Relaxed crystal structures

CdUO4 (Cmmm), relaxed in PBE:
{"group": "Cmmm", "cell": {"a": 6.97, "b": 7.196, "c": 3.527}, "sites": [["Cd", "2a", 0, 0, 0], ["U", "2c", 0.5, 0, 0.5], ["O", "4h", 0.2177, 0, 0.5], ["O", "4i", 0, 0.3229, 0]]}
